Relaxed structures: P-3m1 Nd2O3(0001) on Fm-3m NaCl(100)

6 cells of Nd2O3(0001) on 5 of NaCl(100), with [11-20] along [011]; the film is strained by +2.2% and −1.7% in the plane and −0.1% along its normal. The learned potential PET-MAD placed the film on the substrate, for up to three pairs of terminations. DFT then relaxed up to 6 Å on each side of the interface, with the rest of the substrate held and the rest of the film rigid, and the same atoms of each slab alone.

The interface (35 Cl, 35 Na, 48 Nd and 72 O atoms), relaxed in r2SCAN+rVV10:
190
Lattice="3.9255 0 0 0 19.6273 0 0 0 56" pbc="T T F"
Cl 1.966 1.96 6.978
Cl 1.966 5.886 6.978
Cl 1.966 9.811 6.978
Cl 1.966 13.737 6.978
Cl 1.966 17.662 6.978
Na 0.003 -0.001 7.084
Na 0.003 3.924 7.084
Na 0.003 7.85 7.084
Na 0.003 11.775 7.084
Na 0.003 15.701 7.084
Cl 0.003 -0.001 9.823
Na 1.974 1.968 9.792
Cl 0.003 3.925 9.823
Na 1.974 5.893 9.792
Cl 0.003 7.85 9.823
Na 1.974 9.819 9.792
Cl 0.003 11.776 9.823
Na 1.974 13.744 9.792
Cl 0.003 15.701 9.823
Na 1.974 17.669 9.792
Na 0 0 12.59
Cl 1.963 1.963 12.59
Na 0 3.925 12.59
Cl 1.963 5.888 12.59
Na 0 7.851 12.59
Cl 1.963 9.814 12.59
Na 0 11.776 12.59
Cl 1.963 13.739 12.59
Na 0 15.702 12.59
Cl 1.963 17.665 12.59
Cl 0 0 15.366
Na 1.963 1.963 15.366
Cl 0 3.925 15.366
Na 1.963 5.888 15.366
Cl 0 7.851 15.366
Na 1.963 9.814 15.366
Cl 0 11.776 15.366
Na 1.963 13.739 15.366
Cl 0 15.702 15.366
Na 1.963 17.665 15.366
Na 0 0 18.141
Cl 1.963 1.963 18.141
Na 0 3.925 18.141
Cl 1.963 5.888 18.141
Na 0 7.851 18.141
Cl 1.963 9.814 18.141
Na 0 11.776 18.141
Cl 1.963 13.739 18.141
Na 0 15.702 18.141
Cl 1.963 17.665 18.141
Na 1.955 1.928 20.949
Cl 3.92 3.916 20.932
Na 1.976 9.856 20.938
Cl 0.012 11.813 20.936
Na 1.977 13.755 20.915
Cl 0.023 15.691 20.935
Na 1.983 17.637 20.917
Cl 0.004 19.591 20.945
Na 1.97 5.921 20.951
Cl 0.015 7.901 20.959
Cl 1.812 1.852 23.746
Na 0.014 3.906 23.674
Cl 2.026 5.947 23.709
Cl 2.004 9.997 23.749
Na 0.122 11.889 23.744
Cl 1.946 13.787 23.735
Cl 2.113 17.551 23.712
Na 3.811 8.002 23.789
Na 3.902 15.642 23.779
Na 0.092 19.451 23.768
O 0.843 11.952 26.22
O 3.231 15.343 26.201
O 3.161 8.599 26.311
O 0.844 18.687 26.257
O 3.146 2.29 26.457
O 1.021 5.403 26.599
Nd 2.803 10.874 26.839
Nd 1.27 14.217 26.799
Nd 2.81 17.569 26.827
Nd 1.178 1.231 26.96
Nd 1.191 7.63 27.067
Nd 2.992 4.419 27.206
O 2.802 13.015 28.37
O 1.28 16.301 28.385
O 1.225 9.745 28.453
O 2.844 19.561 28.462
O 1.129 3.187 28.593
O 2.997 6.546 28.59
Nd 1.091 11.895 29.924
Nd 2.997 15.156 29.913
Nd 1.09 18.41 29.935
Nd 3.014 2.044 29.976
Nd 1.071 5.362 30.005
Nd 3.037 8.634 29.981
O 1.049 0.989 30.615
O 3.035 4.293 30.595
O 1.078 7.592 30.619
O 3.043 10.868 30.587
O 1.047 14.113 30.57
O 3.044 17.36 30.587
O 3.031 2.053 32.346
O 1.068 5.324 32.346
O 3.031 8.595 32.346
O 1.068 11.866 32.346
O 3.031 15.138 32.346
O 1.068 18.409 32.346
Nd 1.07 1.007 32.983
Nd 3.033 4.278 32.983
Nd 1.07 7.549 32.983
Nd 3.033 10.82 32.983
Nd 1.07 14.091 32.983
Nd 3.033 17.363 32.983
O 1.068 3.16 34.46
O 3.031 6.431 34.46
O 1.068 9.702 34.46
O 3.031 12.973 34.46
O 1.068 16.245 34.46
O 3.031 19.516 34.46
Nd 3.033 2.043 35.935
Nd 1.071 5.314 35.935
Nd 3.033 8.586 35.935
Nd 1.071 11.857 35.935
Nd 3.033 15.128 35.935
Nd 1.071 18.399 35.935
O 1.071 0.997 36.575
O 3.034 4.268 36.575
O 1.071 7.54 36.575
O 3.034 10.811 36.575
O 1.071 14.082 36.575
O 3.034 17.353 36.575
O 3.031 2.053 38.322
O 1.068 5.324 38.322
O 3.031 8.595 38.322
O 1.068 11.866 38.322
O 3.031 15.138 38.322
O 1.068 18.409 38.322
Nd 1.07 1.007 38.958
Nd 3.033 4.278 38.958
Nd 1.07 7.549 38.958
Nd 3.033 10.82 38.958
Nd 1.07 14.091 38.958
Nd 3.033 17.363 38.958
O 1.068 3.16 40.436
O 3.031 6.431 40.436
O 1.068 9.702 40.436
O 3.031 12.973 40.436
O 1.068 16.245 40.436
O 3.031 19.516 40.436
Nd 3.033 2.043 41.91
Nd 1.071 5.314 41.91
Nd 3.033 8.586 41.91
Nd 1.071 11.857 41.91
Nd 3.033 15.128 41.91
Nd 1.071 18.399 41.91
O 1.071 0.997 42.55
O 3.034 4.268 42.55
O 1.071 7.54 42.55
O 3.034 10.811 42.55
O 1.071 14.082 42.55
O 3.034 17.353 42.55
O 3.033 2.034 44.361
O 1.071 5.305 44.361
O 3.033 8.576 44.361
O 1.071 11.847 44.361
O 3.033 15.118 44.361
O 1.071 18.39 44.361
Nd 1.068 0.984 45.051
Nd 3.031 4.255 45.051
Nd 1.068 7.526 45.051
Nd 3.031 10.797 45.051
Nd 1.068 14.069 45.051
Nd 3.031 17.34 45.051
O 1.074 3.122 46.583
O 3.037 6.393 46.583
O 1.074 9.665 46.583
O 3.037 12.936 46.583
O 1.074 16.207 46.583
O 3.037 19.478 46.583
Nd 3.034 1.958 48.151
Nd 1.071 5.229 48.151
Nd 3.034 8.5 48.151
Nd 1.071 11.772 48.151
Nd 3.034 15.043 48.151
Nd 1.071 18.314 48.151
O 1.073 0.904 48.823
O 3.036 4.175 48.823
O 1.073 7.446 48.823
O 3.036 10.717 48.823
O 1.073 13.989 48.823
O 3.036 17.26 48.823

The strained slab of P-3m1 Nd2O3(0001) alone (48 Nd and 72 O atoms), relaxed in r2SCAN+rVV10:
120
Lattice="3.9255 0 0 0 19.6273 0 0 0 35.84" pbc="T T F"
O 3.035 2.183 6.82
O 1.072 5.454 6.82
O 3.035 8.725 6.82
O 1.072 11.996 6.82
O 3.035 15.268 6.82
O 1.072 18.539 6.82
Nd 1.072 1.137 7.451
Nd 3.034 4.408 7.451
Nd 1.072 7.68 7.451
Nd 3.034 10.951 7.451
Nd 1.072 14.222 7.451
Nd 3.034 17.493 7.451
O 1.072 3.226 8.956
O 3.035 6.497 8.956
O 1.072 9.768 8.956
O 3.035 13.04 8.956
O 1.072 16.311 8.956
O 3.035 19.582 8.956
Nd 3.034 2.081 10.428
Nd 1.072 5.352 10.428
Nd 3.034 8.623 10.428
Nd 1.072 11.895 10.428
Nd 3.034 15.166 10.428
Nd 1.072 18.437 10.428
O 1.072 1.033 11.067
O 3.035 4.304 11.067
O 1.072 7.575 11.067
O 3.035 10.846 11.067
O 1.072 14.117 11.067
O 3.035 17.389 11.067
O 3.034 2.06 12.817
O 1.071 5.332 12.817
O 3.034 8.603 12.817
O 1.071 11.874 12.817
O 3.034 15.145 12.817
O 1.071 18.416 12.817
Nd 1.073 1.014 13.454
Nd 3.036 4.286 13.454
Nd 1.073 7.557 13.454
Nd 3.036 10.828 13.454
Nd 1.073 14.099 13.454
Nd 3.036 17.37 13.454
O 1.071 3.167 14.931
O 3.034 6.439 14.931
O 1.071 9.71 14.931
O 3.034 12.981 14.931
O 1.071 16.252 14.931
O 3.034 19.523 14.931
Nd 3.036 2.051 16.406
Nd 1.073 5.322 16.406
Nd 3.036 8.593 16.406
Nd 1.073 11.865 16.406
Nd 3.036 15.136 16.406
Nd 1.073 18.407 16.406
O 1.074 1.005 17.046
O 3.037 4.276 17.046
O 1.074 7.547 17.046
O 3.037 10.818 17.046
O 1.074 14.09 17.046
O 3.037 17.361 17.046
O 3.034 2.06 18.793
O 1.071 5.332 18.793
O 3.034 8.603 18.793
O 1.071 11.874 18.793
O 3.034 15.145 18.793
O 1.071 18.416 18.793
Nd 1.073 1.014 19.429
Nd 3.036 4.286 19.429
Nd 1.073 7.557 19.429
Nd 3.036 10.828 19.429
Nd 1.073 14.099 19.429
Nd 3.036 17.37 19.429
O 1.071 3.167 20.907
O 3.034 6.439 20.907
O 1.071 9.71 20.907
O 3.034 12.981 20.907
O 1.071 16.252 20.907
O 3.034 19.523 20.907
Nd 3.036 2.051 22.381
Nd 1.073 5.322 22.381
Nd 3.036 8.593 22.381
Nd 1.073 11.865 22.381
Nd 3.036 15.136 22.381
Nd 1.073 18.407 22.381
O 1.074 1.005 23.021
O 3.037 4.276 23.021
O 1.074 7.547 23.021
O 3.037 10.818 23.021
O 1.074 14.09 23.021
O 3.037 17.361 23.021
O 3.036 2.041 24.832
O 1.073 5.312 24.832
O 3.036 8.584 24.832
O 1.073 11.855 24.832
O 3.036 15.126 24.832
O 1.073 18.397 24.832
Nd 1.071 0.992 25.522
Nd 3.034 4.263 25.522
Nd 1.071 7.534 25.522
Nd 3.034 10.805 25.522
Nd 1.071 14.076 25.522
Nd 3.034 17.348 25.522
O 1.077 3.13 27.054
O 3.04 6.401 27.054
O 1.077 9.672 27.054
O 3.04 12.944 27.054
O 1.077 16.215 27.054
O 3.04 19.486 27.054
Nd 3.037 1.966 28.622
Nd 1.074 5.237 28.622
Nd 3.037 8.508 28.622
Nd 1.074 11.779 28.622
Nd 3.037 15.051 28.622
Nd 1.074 18.322 28.622
O 1.076 0.912 29.294
O 3.039 4.183 29.294
O 1.076 7.454 29.294
O 3.039 10.725 29.294
O 1.076 13.996 29.294
O 3.039 17.268 29.294
